Relaxed surfaces of TbNiGe (I41md)

Miller indices refer to the conventional cell with roughly a = 4.0 Å, c = 13.8 Å. A slab's termination, or an adsorbate's site, needn't be the most stable one. Unless it was free, the lattice is the bulk crystal's, which may come from another functional.

A (112) slab (6 Ge, 6 Ni and 6 Tb atoms), relaxed in RPBE with the first 10 atoms held:
18
Lattice="5.7848 0 0 0 7.6435 0 0 0 21.6321" pbc="T T F"
Ni 4.206 1.462 6.762
Ni 0.133 5.284 6.762
Tb 1.411 2.695 7.084
Tb 2.928 6.517 7.084
Ge 4.226 3.749 7.188
Ge 0.113 7.571 7.188
Ni 1.446 0.496 9.117
Ni 2.892 4.317 9.117
Tb 4.339 1.62 9.577
Tb 0 5.442 9.577
Ge 1.45 2.694 10.115
Ge 2.889 6.516 10.115
Ni 5.721 3.176 11.906
Ni 4.402 6.998 11.906
Tb 1.399 0.515 12.168
Tb 2.94 4.336 12.168
Ge 4.2 1.555 12.688
Ge 0.139 5.377 12.688

A (112) slab with C added as an adsorbate (1 C, 6 Ge, 6 Ni and 6 Tb atoms), relaxed in RPBE with the first 10 atoms held:
19
Lattice="5.7848 0 0 0 7.6435 0 0 0 21.6321" pbc="T T F"
Ge 4.213 1.553 6.473
Ge 0.126 5.375 6.473
Tb 1.408 0.515 7.02
Tb 2.931 4.337 7.02
Ni 5.737 3.171 7.275
Ni 4.387 6.993 7.275
Ge 1.446 2.691 9.117
Ge 2.892 6.513 9.117
Tb 4.339 1.62 9.555
Tb 0 5.442 9.555
Ni 2.88 4.334 10.036
Ni 1.608 0.551 10.229
Ge 4.189 3.635 11.915
C 2.058 0.769 12.133
Ni 3.863 1.319 12.246
Tb 1.236 2.941 12.155
Tb 2.903 6.228 12.2
Ge 0.158 0.086 12.295
Ni 5.704 5.406 12.383

A (112) slab with C added as an adsorbate (1 C, 6 Ge, 6 Ni and 6 Tb atoms), relaxed in RPBE with the first 10 atoms held:
19
Lattice="5.7848 0 0 0 7.6435 0 0 0 21.6321" pbc="T T F"
Ni 4.206 1.462 6.762
Ni 0.133 5.284 6.762
Tb 1.411 2.695 7.084
Tb 2.928 6.517 7.084
Ge 4.226 3.749 7.188
Ge 0.113 7.571 7.188
Ni 1.446 0.496 9.117
Ni 2.892 4.317 9.117
Tb 4.339 1.62 9.577
Tb 0 5.442 9.577
Ge 1.445 2.692 10.143
Ge 2.884 6.511 10.084
Ni 5.585 3.088 11.934
Ni 4.377 7.18 11.868
C 5.04 1.248 11.974
Tb 1.47 0.407 12.145
Tb 2.738 4.484 12.154
Ge 5.71 5.385 12.642
Ge 3.84 1.981 13.3

A (112) slab (6 Ge, 6 Ni and 6 Tb atoms), relaxed in RPBE with the first 10 atoms held:
18
Lattice="5.7848 0 0 0 7.6435 0 0 0 21.6321" pbc="T T F"
Ge 4.213 1.553 6.473
Ge 0.126 5.375 6.473
Tb 1.408 0.515 7.02
Tb 2.931 4.337 7.02
Ni 5.737 3.171 7.275
Ni 4.387 6.993 7.275
Ge 1.446 2.691 9.117
Ge 2.892 6.513 9.117
Tb 4.339 1.62 9.555
Tb 0 5.442 9.555
Ni 1.489 0.53 10.132
Ni 2.851 4.351 10.129
Ge 4.245 3.748 11.979
Ge 0.087 7.573 11.976
Tb 1.403 2.706 12.079
Tb 2.926 6.523 12.08
Ni 4.168 1.457 12.358
Ni 0.156 5.283 12.366
